Relaxed structures from a DFT study of Al(N(CH3)2)Cl2 adsorbed on Al/Co-terminated CoAl(110)

They can include metastable forms and reference structures, such as a clean host or a free molecule. Learned potentials proposed many of the starting structures, and made any amorphous part.

A slab (Al33C2Cl2Co32H6N), relaxed in rev-vdW-DF2 with the first 32 atoms held:
76
Lattice="9.8332 0 0 -3.2777 9.2708 0 0 0 22.5" pbc="T T F"
Al 0 0 6
Co 2.458 0 6
Al 4.917 0 6
Co 7.375 0 6
Co -0.819 2.318 6
Al 1.639 2.318 6
Co 4.097 2.318 6
Al 6.555 2.318 6
Al -1.639 4.635 6
Co 0.819 4.635 6
Al 3.278 4.635 6
Co 5.736 4.635 6
Co -2.458 6.953 6
Al 0 6.953 6
Co 2.458 6.953 6
Al 4.917 6.953 6
Co 0.819 1.159 8.007
Al 3.278 1.159 8.007
Co 5.736 1.159 8.007
Al 8.194 1.159 8.007
Al 0 3.477 8.007
Co 2.458 3.477 8.007
Al 4.917 3.477 8.007
Co 7.375 3.477 8.007
Co -0.819 5.794 8.007
Al 1.639 5.794 8.007
Co 4.097 5.794 8.007
Al 6.555 5.794 8.007
Al -1.639 8.112 8.007
Co 0.819 8.112 8.007
Al 3.278 8.112 8.007
Co 5.736 8.112 8.007
Al 0.004 0.001 10.02
Co 2.465 0.001 9.997
Co 7.384 0.015 10.022
Al 1.64 2.321 10
Co 4.097 2.31 9.983
Co 8.991 2.311 10.046
Co 0.815 4.642 9.993
Al 3.27 4.635 10.007
Co 5.742 4.629 10.006
Al 8.194 4.628 10.035
Co -2.448 6.948 9.983
Al 0.003 6.96 10.012
Co 2.453 6.953 9.993
Al 4.91 6.955 9.989
Al 1.639 9.267 10.014
Al 6.565 2.322 10.051
Co 0.861 1.173 11.917
Co 2.448 3.47 11.927
Co -0.797 5.818 11.928
Co 4.105 5.801 11.914
Co 0.817 8.113 11.946
Co 5.742 8.068 11.901
Co 5.744 1.175 11.967
Al 0.024 3.473 12.095
Al 4.869 3.465 12.065
Co 7.406 3.471 12.052
Al 1.657 5.794 12.141
Al 6.548 5.803 12.075
Al -1.642 8.126 12.129
Al 3.269 8.13 12.102
Al 3.313 1.167 12.177
Al 8.263 1.069 12.443
Al 6.282 1.795 14.191
Cl 6.996 4.01 14.343
N 8.042 1.011 14.489
H 3.775 8.389 14.675
H -0.565 2.728 14.822
H 5.543 8.334 14.916
C 4.635 8.936 15.094
H 0.214 1.165 15.178
C 9.099 1.727 15.237
Cl 4.997 1.53 15.885
H 4.465 9.027 16.18
H 8.816 1.835 16.298

A slab (Al33C2Cl2Co32H6N), relaxed in rev-vdW-DF2 with the first 32 atoms held:
76
Lattice="9.8332 0 0 -3.2777 9.2708 0 0 0 22.5" pbc="T T F"
Al 0 0 6
Co 2.458 0 6
Al 4.917 0 6
Co 7.375 0 6
Co -0.819 2.318 6
Al 1.639 2.318 6
Co 4.097 2.318 6
Al 6.555 2.318 6
Al -1.639 4.635 6
Co 0.819 4.635 6
Al 3.278 4.635 6
Co 5.736 4.635 6
Co -2.458 6.953 6
Al 0 6.953 6
Co 2.458 6.953 6
Al 4.917 6.953 6
Co 0.819 1.159 8.007
Al 3.278 1.159 8.007
Co 5.736 1.159 8.007
Al 8.194 1.159 8.007
Al 0 3.477 8.007
Co 2.458 3.477 8.007
Al 4.917 3.477 8.007
Co 7.375 3.477 8.007
Co -0.819 5.794 8.007
Al 1.639 5.794 8.007
Co 4.097 5.794 8.007
Al 6.555 5.794 8.007
Al -1.639 8.112 8.007
Co 0.819 8.112 8.007
Al 3.278 8.112 8.007
Co 5.736 8.112 8.007
Al 4.916 0.004 10.014
Co 7.368 -0.001 9.997
Al 9.829 -0.001 10.021
Al 1.645 2.316 9.989
Co 4.103 2.318 9.993
Al 6.552 2.311 10.012
Co 9.004 2.323 9.983
Al -1.639 4.643 10.035
Co 0.814 4.642 10.006
Al 3.285 4.636 10.007
Co 5.741 4.628 9.993
Al 4.915 6.949 9.999
Co -2.435 6.959 10.046
Co 2.458 6.961 9.983
Co -0.829 9.256 10.022
Al -0.01 6.949 10.051
Co 0.814 1.203 11.901
Co 5.739 1.159 11.946
Co 2.451 3.47 11.914
Co 7.352 3.453 11.928
Co 4.108 5.802 11.927
Co 5.694 8.097 11.917
Co 0.811 8.096 11.966
Al 3.287 1.141 12.102
Al 8.197 1.144 12.13
Al 0.007 3.467 12.075
Al 4.898 3.477 12.141
Co -0.851 5.8 12.052
Al 1.687 5.806 12.064
Al 6.531 5.797 12.094
Al 3.242 8.104 12.177
Al -1.708 8.202 12.442
Al 0.273 7.48 14.193
Cl -0.434 5.262 14.342
N -1.489 8.259 14.488
H 2.767 0.887 14.672
H 7.122 6.538 14.817
H 0.998 0.932 14.912
C 1.91 0.336 15.091
C -2.542 7.538 15.236
H 6.342 8.099 15.183
Cl 1.559 7.75 15.886
H 2.078 0.247 16.178
H -2.256 7.425 16.296

A slab (Al33C2Cl2Co32H6N), relaxed in rev-vdW-DF2 with the first 32 atoms held:
76
Lattice="9.8332 0 0 -3.2777 9.2708 0 0 0 22.5" pbc="T T F"
Al 0 0 6
Co 2.458 0 6
Al 4.917 0 6
Co 7.375 0 6
Co -0.819 2.318 6
Al 1.639 2.318 6
Co 4.097 2.318 6
Al 6.555 2.318 6
Al -1.639 4.635 6
Co 0.819 4.635 6
Al 3.278 4.635 6
Co 5.736 4.635 6
Co -2.458 6.953 6
Al 0 6.953 6
Co 2.458 6.953 6
Al 4.917 6.953 6
Co 0.819 1.159 8.007
Al 3.278 1.159 8.007
Co 5.736 1.159 8.007
Al 8.194 1.159 8.007
Al 0 3.477 8.007
Co 2.458 3.477 8.007
Al 4.917 3.477 8.007
Co 7.375 3.477 8.007
Co -0.819 5.794 8.007
Al 1.639 5.794 8.007
Co 4.097 5.794 8.007
Al 6.555 5.794 8.007
Al -1.639 8.112 8.007
Co 0.819 8.112 8.007
Al 3.278 8.112 8.007
Co 5.736 8.112 8.007
Co 2.467 0.015 10.022
Al 4.92 0.001 10.021
Co 7.381 0.001 9.997
Co 4.074 2.312 10.046
Al 6.556 2.321 10
Co 9.014 2.311 9.983
Co 0.825 4.629 10.006
Al 3.278 4.628 10.035
Co 5.731 4.643 9.993
Al 8.187 4.636 10.007
Co 2.468 6.948 9.983
Al -0.006 6.955 9.989
Al 4.92 6.96 10.012
Co 7.369 6.953 9.993
Al 6.555 9.268 10.014
Al 1.649 2.322 10.051
Co 5.777 1.174 11.917
Co 7.364 3.469 11.927
Co -0.812 5.802 11.914
Co 4.12 5.819 11.928
Co 0.824 8.069 11.901
Co 5.733 8.112 11.946
Co 0.828 1.175 11.967
Al -0.048 3.466 12.064
Co 2.49 3.472 12.052
Al 4.94 3.474 12.095
Al 1.631 5.804 12.076
Al 6.574 5.794 12.141
Al -1.649 8.13 12.101
Al 3.274 8.127 12.129
Al 8.229 1.167 12.176
Al 3.345 1.069 12.445
Al 1.363 1.798 14.192
Cl 2.076 4.014 14.341
N 3.122 1.013 14.49
H -1.141 8.388 14.672
H 4.351 2.728 14.822
H 0.626 8.338 14.92
C -0.284 8.937 15.095
H 5.123 1.164 15.191
C 4.176 1.73 15.241
Cl 0.075 1.535 15.884
H -0.458 9.027 16.18
H 3.888 1.845 16.3

A slab (Al33C2Cl2Co32H6N), relaxed in rev-vdW-DF2 with the first 32 atoms held:
76
Lattice="9.8332 0 0 -3.2777 9.2708 0 0 0 22.5" pbc="T T F"
Al 0 0 6
Co 2.458 0 6
Al 4.917 0 6
Co 7.375 0 6
Co -0.819 2.318 6
Al 1.639 2.318 6
Co 4.097 2.318 6
Al 6.555 2.318 6
Al -1.639 4.635 6
Co 0.819 4.635 6
Al 3.278 4.635 6
Co 5.736 4.635 6
Co -2.458 6.953 6
Al 0 6.953 6
Co 2.458 6.953 6
Al 4.917 6.953 6
Co 0.819 1.159 8.007
Al 3.278 1.159 8.007
Co 5.736 1.159 8.007
Al 8.194 1.159 8.007
Al 0 3.477 8.007
Co 2.458 3.477 8.007
Al 4.917 3.477 8.007
Co 7.375 3.477 8.007
Co -0.819 5.794 8.007
Al 1.639 5.794 8.007
Co 4.097 5.794 8.007
Al 6.555 5.794 8.007
Al -1.639 8.112 8.007
Co 0.819 8.112 8.007
Al 3.278 8.112 8.007
Co 5.736 8.112 8.007
Co 2.453 0.003 9.995
Co 7.365 0.004 9.995
Al 1.644 2.32 10.006
Co 4.107 2.311 9.998
Co 9.003 2.321 10.009
Al 3.277 4.632 10.018
Co 5.751 4.622 10.019
Al 8.185 4.624 10.022
Co 0.826 4.658 9.998
Co 2.45 6.938 10.02
Co -2.461 6.958 9.981
Al 0.013 6.976 9.986
Al 4.908 6.953 10.017
Al 1.638 9.265 10.017
Al 6.55 9.268 10.007
Al 6.558 2.322 10.058
Co 0.806 1.151 11.923
Co 2.462 3.479 11.926
Co -0.807 5.843 11.875
Co 4.068 5.784 11.938
Co 0.817 8.089 11.931
Co 5.722 8.129 11.931
Co 5.715 1.133 11.953
Al 0.038 3.493 12.038
Al 3.258 1.145 12.133
Al 8.185 1.148 12.102
Al 4.907 3.474 12.128
Co 7.389 3.525 12.082
Al 6.547 5.849 12.102
Al 3.265 8.084 12.138
Al -1.654 8.101 12.159
Al 1.611 5.748 12.579
Al -0.765 5.692 14.178
Cl 8.029 3.607 14.43
N 1.154 5.655 14.586
H 1.374 3.543 14.782
H 1.206 7.778 14.793
C 1.672 4.467 15.302
H 2.775 4.494 15.339
C 1.596 6.878 15.299
H 2.699 6.938 15.302
Cl -1.785 6.894 15.644
H 1.285 4.434 16.335
H 1.233 6.88 16.339

A slab (Al33C2Cl2Co32H6N), relaxed in rev-vdW-DF2 with the first 32 atoms held:
76
Lattice="9.8332 0 0 -3.2777 9.2708 0 0 0 22.5" pbc="T T F"
Al 0 0 6
Co 2.458 0 6
Al 4.917 0 6
Co 7.375 0 6
Co -0.819 2.318 6
Al 1.639 2.318 6
Co 4.097 2.318 6
Al 6.555 2.318 6
Al -1.639 4.635 6
Co 0.819 4.635 6
Al 3.278 4.635 6
Co 5.736 4.635 6
Co -2.458 6.953 6
Al 0 6.953 6
Co 2.458 6.953 6
Al 4.917 6.953 6
Co 0.819 1.159 8.007
Al 3.278 1.159 8.007
Co 5.736 1.159 8.007
Al 8.194 1.159 8.007
Al 0 3.477 8.007
Co 2.458 3.477 8.007
Al 4.917 3.477 8.007
Co 7.375 3.477 8.007
Co -0.819 5.794 8.007
Al 1.639 5.794 8.007
Co 4.097 5.794 8.007
Al 6.555 5.794 8.007
Al -1.639 8.112 8.007
Co 0.819 8.112 8.007
Al 3.278 8.112 8.007
Co 5.736 8.112 8.007
Co 2.46 0.002 9.992
Co 7.367 0.002 9.994
Al 9.82 0.007 10.012
Co -0.817 2.321 9.985
Al 1.643 2.325 10.048
Co 4.083 2.32 10.008
Al 6.561 2.32 10.006
Al -1.642 4.644 10.037
Co 0.832 4.625 10.014
Al 3.281 4.614 10.039
Co 5.731 4.65 9.994
Co 7.374 6.946 10.002
Al -0.008 6.956 10.009
Co 2.46 6.95 9.994
Al 4.918 6.961 10.009
Al 1.635 9.264 10.031
Co 0.784 1.173 11.944
Co 5.739 1.177 11.934
Co 7.371 3.464 11.941
Co 5.697 8.119 11.94
Al 4.956 3.493 12.045
Al 1.683 5.784 11.984
Co 4.088 5.802 11.974
Co -0.838 5.879 12.001
Co 0.724 8.102 11.99
Al 3.271 1.139 12.073
Al 8.18 1.16 12.145
Al -0.038 3.489 12.063
Al 3.252 8.114 12.113
Al -1.742 8.17 12.07
Co 2.448 3.457 12.194
Al 6.533 5.791 12.162
Cl 0.39 6.735 13.835
Al 3.507 5.136 14.07
N 2.608 3.461 14.303
H 4.478 2.434 14.549
H 0.639 4.226 14.64
H 3.032 1.439 14.869
H 0.83 2.473 14.934
C 3.461 2.454 14.973
C 1.32 3.458 15.031
Cl 3.826 5.997 15.998
H 3.54 2.684 16.051
H 1.489 3.665 16.103
